Relaxed structures from a DFT study of SiH3(NMe2) adsorbed on TiN(111), with a full layer of O in the places of the next N

They can include metastable forms and reference structures, such as a clean host or a free molecule. Learned potentials proposed many of the starting structures, and made any amorphous part.

A slab (C2H9N37O24SiTi48), relaxed in r2SCAN+rVV10 with the first 48 atoms held:
121
Lattice="10.3475 0 0 -5.1737 8.9612 0 0 0 30" pbc="T T F"
O 1.725 0 5
O 6.898 0 5
O -0.862 1.494 5
O 4.311 1.494 5
O 1.725 2.987 5
O 6.898 2.987 5
O -0.862 4.481 5
O 4.311 4.481 5
O -3.449 5.974 5
O 1.725 5.974 5
O -0.862 7.468 5
O 4.311 7.468 5
Ti 3.449 0 5.95
Ti 8.623 0 5.95
Ti 0.862 1.494 5.95
Ti 6.036 1.494 5.95
Ti -1.725 2.987 5.95
Ti 3.449 2.987 5.95
Ti 0.862 4.481 5.95
Ti 6.036 4.481 5.95
Ti -1.725 5.974 5.95
Ti 3.449 5.974 5.95
Ti -4.311 7.468 5.95
Ti 0.862 7.468 5.95
N 0 0 7.17
N 5.174 0 7.17
N 2.587 1.494 7.17
N 7.761 1.494 7.17
N 0 2.987 7.17
N 5.174 2.987 7.17
N -2.587 4.481 7.17
N 2.587 4.481 7.17
N 0 5.974 7.17
N 5.174 5.974 7.17
N -2.587 7.468 7.17
N 2.587 7.468 7.17
Ti 1.725 0 8.389
Ti 6.898 0 8.389
Ti -0.862 1.494 8.389
Ti 4.311 1.494 8.389
Ti 1.725 2.987 8.389
Ti 6.898 2.987 8.389
Ti -0.862 4.481 8.389
Ti 4.311 4.481 8.389
Ti -3.449 5.974 8.389
Ti 1.725 5.974 8.389
Ti -0.862 7.468 8.389
Ti 4.311 7.468 8.389
N 8.624 0.002 9.616
N 0.869 1.484 9.594
N 6.042 1.505 9.594
N -1.725 2.995 9.614
N 3.45 2.989 9.616
N 0.86 4.486 9.614
N 6.043 4.484 9.615
N -1.724 5.975 9.607
N 3.438 5.975 9.595
N -4.305 7.468 9.614
N 0.857 7.464 9.616
N -1.725 8.955 9.616
Ti 0.021 0.005 10.83
Ti 5.194 0.036 10.79
Ti 2.575 1.479 10.822
Ti 7.75 1.514 10.824
Ti 0.02 2.955 10.791
Ti 5.197 2.988 10.824
Ti 2.581 4.501 10.83
Ti 5.136 5.976 10.791
Ti 2.58 7.451 10.822
Ti -2.561 4.526 10.879
Ti -0.047 5.977 10.872
Ti -2.561 7.428 10.873
N -0.844 4.456 12.037
N 6.87 5.978 12.04
N -0.847 7.495 12.04
N 1.72 0.011 12.053
N 6.897 0.014 12.052
N -0.851 1.49 12.054
N 4.324 1.5 12.052
N 1.726 2.976 12.056
N 6.894 2.98 12.053
N 4.303 4.489 12.054
N 1.736 5.976 12.052
N 4.301 7.463 12.056
Ti -1.701 3.005 13.202
Ti 0.843 4.478 13.205
Ti 6.041 4.511 13.204
Ti 0.843 7.484 13.205
Ti 6.044 7.451 13.207
Ti -1.702 8.953 13.206
Ti 8.636 0.008 13.315
Ti 3.45 3.002 13.316
Ti 0.869 1.512 13.365
Ti 6.039 1.499 13.374
Ti 3.461 5.99 13.368
O -0.005 0.013 14.23
O 5.177 0.006 14.244
O 2.584 1.505 14.23
O 7.752 1.48 14.231
O 0 2.987 14.247
O 5.166 2.974 14.232
O 2.6 4.483 14.229
O 5.172 5.974 14.247
O 2.596 7.47 14.229
O 7.726 4.416 14.362
O 0.078 5.974 14.363
O -2.627 7.541 14.371
Ti -1.724 5.979 14.533
H 6.719 5.052 16.749
N -1.708 5.949 16.656
H -3.638 6.823 16.686
H 0.006 7.195 16.743
H -1.54 8.06 16.693
H -1.59 3.301 16.808
H 0.547 4.555 16.81
C -3.129 5.953 17.104
C -1.022 7.192 17.105
Si -0.848 4.485 17.277
H -3.178 5.998 18.197
H -1.031 7.253 18.198
H -0.921 4.606 18.757

A slab (C2H9N37O24SiTi48), relaxed in r2SCAN+rVV10 with the first 48 atoms held:
121
Lattice="10.3475 0 0 -5.1737 8.9612 0 0 0 30" pbc="T T F"
O 1.725 0 5
O 6.898 0 5
O -0.862 1.494 5
O 4.311 1.494 5
O 1.725 2.987 5
O 6.898 2.987 5
O -0.862 4.481 5
O 4.311 4.481 5
O -3.449 5.974 5
O 1.725 5.974 5
O -0.862 7.468 5
O 4.311 7.468 5
Ti 3.449 0 5.95
Ti 8.623 0 5.95
Ti 0.862 1.494 5.95
Ti 6.036 1.494 5.95
Ti -1.725 2.987 5.95
Ti 3.449 2.987 5.95
Ti 0.862 4.481 5.95
Ti 6.036 4.481 5.95
Ti -1.725 5.974 5.95
Ti 3.449 5.974 5.95
Ti -4.311 7.468 5.95
Ti 0.862 7.468 5.95
N 0 0 7.17
N 5.174 0 7.17
N 2.587 1.494 7.17
N 7.761 1.494 7.17
N 0 2.987 7.17
N 5.174 2.987 7.17
N -2.587 4.481 7.17
N 2.587 4.481 7.17
N 0 5.974 7.17
N 5.174 5.974 7.17
N -2.587 7.468 7.17
N 2.587 7.468 7.17
Ti 1.725 0 8.389
Ti 6.898 0 8.389
Ti -0.862 1.494 8.389
Ti 4.311 1.494 8.389
Ti 1.725 2.987 8.389
Ti 6.898 2.987 8.389
Ti -0.862 4.481 8.389
Ti 4.311 4.481 8.389
Ti -3.449 5.974 8.389
Ti 1.725 5.974 8.389
Ti -0.862 7.468 8.389
Ti 4.311 7.468 8.389
N 8.629 0 9.614
N 0.862 1.487 9.616
N 6.037 1.496 9.616
N -1.718 2.978 9.595
N 3.456 2.998 9.594
N 0.863 4.483 9.616
N 6.036 4.488 9.615
N -1.727 5.979 9.614
N 3.456 5.978 9.615
N -4.311 7.469 9.607
N 0.851 7.468 9.595
N -1.73 8.958 9.616
Ti 2.607 1.529 10.789
Ti 7.782 1.498 10.83
Ti -0.011 2.973 10.822
Ti 5.162 3.008 10.824
Ti -2.567 4.449 10.791
Ti 2.61 4.481 10.824
Ti -0.006 5.995 10.83
Ti 2.55 7.469 10.791
Ti -0.007 8.945 10.822
Ti 5.2 6.019 10.88
Ti -2.634 7.47 10.872
Ti -5.148 8.922 10.872
N 1.741 0.028 12.038
N -3.433 5.951 12.04
N 4.283 7.471 12.04
N -0.867 1.505 12.052
N 4.311 1.508 12.051
N 1.737 2.994 12.051
N 6.91 2.983 12.055
N -0.862 4.47 12.056
N 4.308 4.474 12.054
N 1.716 5.982 12.055
N -0.851 7.47 12.052
N 1.715 8.956 12.056
Ti 3.431 0.016 13.204
Ti 0.885 1.486 13.204
Ti 6.059 4.499 13.204
Ti -1.745 5.972 13.206
Ti 3.454 6.003 13.204
Ti 3.457 8.943 13.206
Ti 6.049 1.502 13.315
Ti 0.863 4.496 13.315
Ti -1.718 3.005 13.368
Ti 3.453 2.993 13.372
Ti 0.874 7.483 13.368
O 5.184 0.003 14.229
O 2.589 1.498 14.244
O 7.756 1.506 14.229
O -0.003 2.998 14.228
O 5.165 2.973 14.232
O -2.586 4.479 14.247
O 2.579 4.466 14.232
O 0.012 5.976 14.23
O 2.585 7.467 14.247
O -0.035 0.07 14.363
O 5.135 5.907 14.369
O -2.508 7.473 14.363
Ti -4.31 7.47 14.531
H 6.246 5.385 16.685
H -2.565 6.267 16.742
H 4.135 6.598 16.686
N -4.294 7.495 16.654
H 4.123 8.37 16.745
H 0.975 1.183 16.808
H -2.052 8.908 16.812
C -3.595 6.257 17.1
C 4.633 7.475 17.102
Si 1.725 0.005 17.277
H 6.741 6.194 18.193
H 4.585 7.433 18.195
H -3.522 8.843 18.757

A slab (C2H9N37O24SiTi48), relaxed in r2SCAN+rVV10 with the first 48 atoms held:
121
Lattice="10.3475 0 0 -5.1737 8.9612 0 0 0 30" pbc="T T F"
O 1.725 0 5
O 6.898 0 5
O -0.862 1.494 5
O 4.311 1.494 5
O 1.725 2.987 5
O 6.898 2.987 5
O -0.862 4.481 5
O 4.311 4.481 5
O -3.449 5.974 5
O 1.725 5.974 5
O -0.862 7.468 5
O 4.311 7.468 5
Ti 3.449 0 5.95
Ti 8.623 0 5.95
Ti 0.862 1.494 5.95
Ti 6.036 1.494 5.95
Ti -1.725 2.987 5.95
Ti 3.449 2.987 5.95
Ti 0.862 4.481 5.95
Ti 6.036 4.481 5.95
Ti -1.725 5.974 5.95
Ti 3.449 5.974 5.95
Ti -4.311 7.468 5.95
Ti 0.862 7.468 5.95
N 0 0 7.17
N 5.174 0 7.17
N 2.587 1.494 7.17
N 7.761 1.494 7.17
N 0 2.987 7.17
N 5.174 2.987 7.17
N -2.587 4.481 7.17
N 2.587 4.481 7.17
N 0 5.974 7.17
N 5.174 5.974 7.17
N -2.587 7.468 7.17
N 2.587 7.468 7.17
Ti 1.725 0 8.389
Ti 6.898 0 8.389
Ti -0.862 1.494 8.389
Ti 4.311 1.494 8.389
Ti 1.725 2.987 8.389
Ti 6.898 2.987 8.389
Ti -0.862 4.481 8.389
Ti 4.311 4.481 8.389
Ti -3.449 5.974 8.389
Ti 1.725 5.974 8.389
Ti -0.862 7.468 8.389
Ti 4.311 7.468 8.389
N 3.45 0.002 9.616
N 8.623 0.008 9.615
N 0.86 1.499 9.614
N 6.043 1.497 9.614
N -1.724 2.988 9.607
N 3.438 2.988 9.595
N 0.857 4.477 9.616
N 6.042 4.481 9.614
N -1.725 5.968 9.616
N 3.45 5.976 9.616
N -4.305 7.458 9.595
N 0.869 7.479 9.594
Ti 5.197 0.001 10.824
Ti 2.581 1.514 10.83
Ti 5.136 2.989 10.791
Ti 2.58 4.464 10.822
Ti 0.021 6.01 10.79
Ti 5.195 5.979 10.83
Ti -2.598 7.453 10.822
Ti 2.576 7.488 10.824
Ti -5.153 8.93 10.791
Ti 7.787 1.538 10.878
Ti -0.047 2.99 10.873
Ti -2.561 4.441 10.872
N -0.845 1.471 12.04
N 6.869 2.99 12.037
N -0.847 4.507 12.04
N 4.302 1.501 12.054
N 1.737 2.989 12.052
N 4.301 4.476 12.056
N -3.453 5.985 12.052
N 1.724 5.989 12.052
N -0.849 7.474 12.052
N 4.323 7.464 12.054
N -3.448 8.95 12.056
N 1.721 8.954 12.053
Ti 8.647 0.019 13.203
Ti 0.844 1.492 13.206
Ti 6.04 1.523 13.203
Ti 0.844 4.496 13.205
Ti 6.044 4.463 13.205
Ti -1.7 5.965 13.205
Ti 3.45 0.015 13.315
Ti 3.462 5.982 13.315
Ti 3.462 3.002 13.366
Ti -4.304 7.486 13.367
Ti 0.866 7.473 13.374
O 2.601 1.495 14.23
O 5.174 2.987 14.247
O 2.598 4.484 14.229
O 0.004 5.98 14.244
O 5.169 5.986 14.229
O -2.589 7.477 14.229
O 2.579 7.455 14.232
O -0.007 8.947 14.231
O -5.173 8.959 14.247
O 7.722 1.431 14.362
O 0.085 2.989 14.37
O -2.626 4.548 14.364
Ti -1.72 2.99 14.529
H 8.792 0.871 16.735
H -0.02 1.755 16.677
N 8.602 2.983 16.652
H -0.003 4.187 16.687
H -1.526 5.091 16.747
H 6.254 1.755 16.811
H 6.264 4.232 16.813
C 9.32 1.754 17.095
C -1.011 4.199 17.103
Si 6.906 2.991 17.279
H -0.966 1.73 18.187
H -0.95 4.216 18.195
H 7.052 2.989 18.758

A slab (C2H9N37O24SiTi48), relaxed in rev-vdW-DF2 with the first 48 atoms held:
121
Lattice="10.362 0 0 -5.181 8.9737 0 0 0 30.042" pbc="T T F"
O 1.727 0 5.007
O 6.908 0 5.007
O -0.863 1.496 5.007
O 4.317 1.496 5.007
O 1.727 2.991 5.007
O 6.908 2.991 5.007
O -0.863 4.487 5.007
O 4.317 4.487 5.007
O -3.454 5.982 5.007
O 1.727 5.982 5.007
O -0.863 7.479 5.007
O 4.317 7.479 5.007
Ti 3.454 0 5.958
Ti 8.635 0 5.958
Ti 0.863 1.496 5.958
Ti 6.045 1.496 5.958
Ti -1.727 2.991 5.958
Ti 3.454 2.991 5.958
Ti 0.863 4.487 5.958
Ti 6.045 4.487 5.958
Ti -1.727 5.982 5.958
Ti 3.454 5.982 5.958
Ti -4.317 7.479 5.958
Ti 0.863 7.479 5.958
N 0 0 7.18
N 5.181 0 7.18
N 2.591 1.496 7.18
N 7.772 1.496 7.18
N 0 2.991 7.18
N 5.181 2.991 7.18
N -2.591 4.487 7.18
N 2.591 4.487 7.18
N 0 5.982 7.18
N 5.181 5.982 7.18
N -2.591 7.479 7.18
N 2.591 7.479 7.18
Ti 1.727 0 8.401
Ti 6.908 0 8.401
Ti -0.863 1.496 8.401
Ti 4.317 1.496 8.401
Ti 1.727 2.991 8.401
Ti 6.908 2.991 8.401
Ti -0.863 4.487 8.401
Ti 4.317 4.487 8.401
Ti -3.454 5.982 8.401
Ti 1.727 5.982 8.401
Ti -0.863 7.479 8.401
Ti 4.317 7.479 8.401
N 8.636 0.002 9.628
N 0.87 1.486 9.608
N 6.051 1.507 9.608
N -1.728 2.999 9.627
N 3.455 2.993 9.629
N 0.861 4.493 9.627
N 6.051 4.49 9.627
N -1.727 5.984 9.62
N 3.443 5.984 9.608
N -4.311 7.479 9.627
N 0.859 7.475 9.629
N -1.728 8.968 9.629
Ti 0.019 0.005 10.845
Ti 5.2 0.034 10.805
Ti 2.581 1.483 10.838
Ti 7.762 1.514 10.84
Ti 0.019 2.962 10.806
Ti 5.202 2.993 10.84
Ti 2.585 4.506 10.844
Ti 5.146 5.985 10.807
Ti 2.584 7.464 10.838
Ti -2.566 4.529 10.89
Ti -0.044 5.986 10.884
Ti -2.566 7.442 10.885
N 1.723 0.011 12.068
N 6.907 0.014 12.067
N -0.853 1.492 12.069
N 4.329 1.502 12.067
N 1.729 2.981 12.07
N 6.904 2.985 12.068
N -0.847 4.464 12.051
N 4.309 4.495 12.07
N 1.738 5.985 12.067
N 6.881 5.986 12.054
N -0.849 7.503 12.054
N 4.308 7.474 12.071
Ti -1.701 3.01 13.22
Ti 0.842 4.482 13.222
Ti 6.049 4.52 13.222
Ti 0.842 7.496 13.222
Ti 6.051 7.458 13.224
Ti -1.702 8.965 13.223
Ti 8.646 0.008 13.336
Ti 3.455 3.005 13.336
Ti 0.871 1.51 13.379
Ti 6.048 1.503 13.386
Ti 3.463 5.997 13.381
O -0.005 0.011 14.258
O 5.184 0.005 14.269
O 2.588 1.506 14.257
O 7.765 1.484 14.259
O -0.001 2.992 14.273
O 5.175 2.98 14.26
O 2.602 4.489 14.257
O 5.18 5.982 14.273
O 2.599 7.481 14.257
O 7.738 4.425 14.393
O 0.076 5.982 14.394
O -2.63 7.55 14.401
Ti -1.726 5.988 14.604
N -1.711 5.964 16.74
H 6.708 5.087 16.829
H -3.638 6.871 16.771
H 0.03 7.193 16.822
H -1.515 8.085 16.768
H -1.627 3.301 16.878
H 0.539 4.536 16.875
C -3.136 5.987 17.189
C -1.006 7.204 17.185
Si -0.861 4.475 17.357
H -3.187 6.03 18.29
H -1.014 7.271 18.286
H -0.925 4.593 18.845

A slab (C2H9N37O24SiTi48), relaxed in vdW-DF2 with the first 48 atoms held:
121
Lattice="10.6041 0 0 -5.3021 9.1834 0 0 0 30.744" pbc="T T F"
O 1.768 0 5.124
O 7.069 0 5.124
O -0.883 1.531 5.124
O 4.418 1.531 5.124
O 1.768 3.061 5.124
O 7.069 3.061 5.124
O -0.883 4.592 5.124
O 4.418 4.592 5.124
O -3.535 6.122 5.124
O 1.768 6.122 5.124
O -0.883 7.653 5.124
O 4.418 7.653 5.124
Ti 3.534 0 6.098
Ti 8.837 0 6.098
Ti 0.883 1.531 6.098
Ti 6.186 1.531 6.098
Ti -1.768 3.061 6.098
Ti 3.534 3.061 6.098
Ti 0.883 4.592 6.098
Ti 6.186 4.592 6.098
Ti -1.768 6.122 6.098
Ti 3.534 6.122 6.098
Ti -4.418 7.653 6.098
Ti 0.883 7.653 6.098
N 0 0 7.348
N 5.302 0 7.348
N 2.651 1.531 7.348
N 7.953 1.531 7.348
N 0 3.061 7.348
N 5.302 3.061 7.348
N -2.651 4.592 7.348
N 2.651 4.592 7.348
N 0 6.122 7.348
N 5.302 6.122 7.348
N -2.651 7.653 7.348
N 2.651 7.653 7.348
Ti 1.768 0 8.597
Ti 7.069 0 8.597
Ti -0.883 1.531 8.597
Ti 4.418 1.531 8.597
Ti 1.768 3.061 8.597
Ti 7.069 3.061 8.597
Ti -0.883 4.592 8.597
Ti 4.418 4.592 8.597
Ti -3.535 6.122 8.597
Ti 1.768 6.122 8.597
Ti -0.883 7.653 8.597
Ti 4.418 7.653 8.597
N 0.891 1.521 9.825
N 6.192 1.543 9.825
N -1.767 6.124 9.838
N 3.522 6.124 9.826
N 8.838 0.001 9.857
N -1.768 3.065 9.852
N 3.535 3.063 9.857
N 0.882 4.596 9.851
N 6.189 4.594 9.852
N -4.415 7.654 9.851
N 0.881 7.651 9.853
N -1.768 9.18 9.853
Ti 0.03 0.015 11.1
Ti 5.331 0.052 11.062
Ti 2.627 1.512 11.094
Ti 7.928 1.552 11.094
Ti 0.027 3.015 11.06
Ti 5.333 3.051 11.094
Ti 2.648 4.625 11.1
Ti 5.248 6.123 11.061
Ti 2.646 7.623 11.093
Ti -2.615 4.655 11.154
Ti -0.067 6.125 11.15
Ti -2.616 7.597 11.151
N 7.064 0.015 12.349
N 4.433 1.535 12.35
N -0.856 4.548 12.307
N 7.017 6.125 12.309
N -0.857 7.7 12.31
N 1.764 0.01 12.352
N -0.87 1.53 12.351
N 1.763 3.048 12.354
N 7.066 3.056 12.351
N 4.41 4.604 12.351
N 1.777 6.125 12.351
N 4.408 7.643 12.354
Ti -1.746 3.095 13.512
Ti 0.851 4.599 13.513
Ti 6.204 4.628 13.514
Ti -4.396 7.629 13.516
Ti 0.85 7.659 13.514
Ti -1.747 9.158 13.515
Ti 8.847 0.009 13.612
Ti 3.536 3.075 13.612
Ti 0.889 1.549 13.786
Ti 6.185 1.531 13.792
Ti 3.546 6.137 13.788
O 0 0.023 14.573
O 5.307 0.01 14.592
O 2.637 1.542 14.575
O 7.935 1.521 14.575
O 5.302 3.042 14.576
O 0.002 3.058 14.595
O 2.669 4.605 14.572
O 5.295 6.123 14.594
O 2.665 7.647 14.574
O 7.944 4.573 14.712
O 0.025 6.122 14.715
O -2.667 7.684 14.725
Ti -1.767 6.127 15.108
N -1.747 6.08 17.282
H -3.697 6.97 17.294
H -1.566 8.215 17.304
H -1.624 3.418 17.393
H 0.508 4.661 17.398
H 6.905 5.198 17.364
H -0.021 7.347 17.375
C -3.2 6.098 17.721
C -1.051 7.353 17.729
Si -0.875 4.582 17.889
H -3.262 6.149 18.813
H -1.068 7.427 18.821
H -0.926 4.663 19.369

A slab (N36O24Ti48), relaxed in vdW-DF2 with the first 48 atoms held:
108
Lattice="10.6041 0 0 -5.3021 9.1834 0 0 0 30.744" pbc="T T F"
O 1.768 0 5.124
O 7.069 0 5.124
O -0.883 1.531 5.124
O 4.418 1.531 5.124
O 1.768 3.061 5.124
O 7.069 3.061 5.124
O -0.883 4.592 5.124
O 4.418 4.592 5.124
O -3.535 6.122 5.124
O 1.768 6.122 5.124
O -0.883 7.653 5.124
O 4.418 7.653 5.124
Ti 3.534 0 6.098
Ti 8.837 0 6.098
Ti 0.883 1.531 6.098
Ti 6.186 1.531 6.098
Ti -1.768 3.061 6.098
Ti 3.534 3.061 6.098
Ti 0.883 4.592 6.098
Ti 6.186 4.592 6.098
Ti -1.768 6.122 6.098
Ti 3.534 6.122 6.098
Ti -4.418 7.653 6.098
Ti 0.883 7.653 6.098
N 0 0 7.348
N 5.302 0 7.348
N 2.651 1.531 7.348
N 7.953 1.531 7.348
N 0 3.061 7.348
N 5.302 3.061 7.348
N -2.651 4.592 7.348
N 2.651 4.592 7.348
N 0 6.122 7.348
N 5.302 6.122 7.348
N -2.651 7.653 7.348
N 2.651 7.653 7.348
Ti 1.768 0 8.597
Ti 7.069 0 8.597
Ti -0.883 1.531 8.597
Ti 4.418 1.531 8.597
Ti 1.768 3.061 8.597
Ti 7.069 3.061 8.597
Ti -0.883 4.592 8.597
Ti 4.418 4.592 8.597
Ti -3.535 6.122 8.597
Ti 1.768 6.122 8.597
Ti -0.883 7.653 8.597
Ti 4.418 7.653 8.597
N 0.891 1.521 9.828
N 6.193 1.543 9.827
N -1.767 6.123 9.836
N 3.523 6.124 9.828
N 8.838 0.001 9.858
N -1.767 3.067 9.851
N 3.535 3.063 9.858
N 0.881 4.596 9.85
N 6.19 4.595 9.851
N -4.414 7.653 9.85
N 0.88 7.65 9.851
N -1.768 9.179 9.851
Ti 0.033 0.01 11.096
Ti 5.332 0.053 11.056
Ti 2.631 1.508 11.09
Ti 7.932 1.557 11.091
Ti 0.027 3.015 11.056
Ti 5.335 3.057 11.091
Ti 2.643 4.625 11.096
Ti 5.248 6.123 11.055
Ti 2.641 7.625 11.09
Ti -2.615 4.655 11.154
Ti -0.067 6.126 11.151
Ti -2.615 7.597 11.151
N 1.766 0.007 12.35
N 7.064 0.014 12.346
N -0.87 1.531 12.348
N 4.433 1.534 12.347
N -0.855 4.547 12.306
N 4.412 4.604 12.348
N 1.774 6.124 12.349
N 7.016 6.125 12.306
N -0.856 7.702 12.307
N 1.763 3.05 12.351
N 7.068 3.059 12.35
N 4.411 7.644 12.351
Ti -1.752 3.113 13.526
Ti 0.839 4.613 13.528
Ti 6.223 4.631 13.526
Ti -4.377 7.625 13.528
Ti 0.839 7.645 13.526
Ti -1.752 9.141 13.526
Ti 8.848 0.01 13.622
Ti 3.537 3.076 13.623
Ti 6.182 1.525 13.79
Ti 0.887 1.553 13.788
Ti 3.553 6.137 13.787
O -0.003 0.022 14.555
O 5.309 0.012 14.578
O 2.64 1.546 14.557
O 7.938 1.517 14.558
O 5.298 3.042 14.558
O 0.005 3.055 14.58
O 2.672 4.6 14.555
O 5.294 6.123 14.579
O 2.669 7.651 14.557
O 7.938 4.566 14.728
O 0.037 6.125 14.73
O -2.667 7.686 14.73
Ti -1.765 6.126 15.146
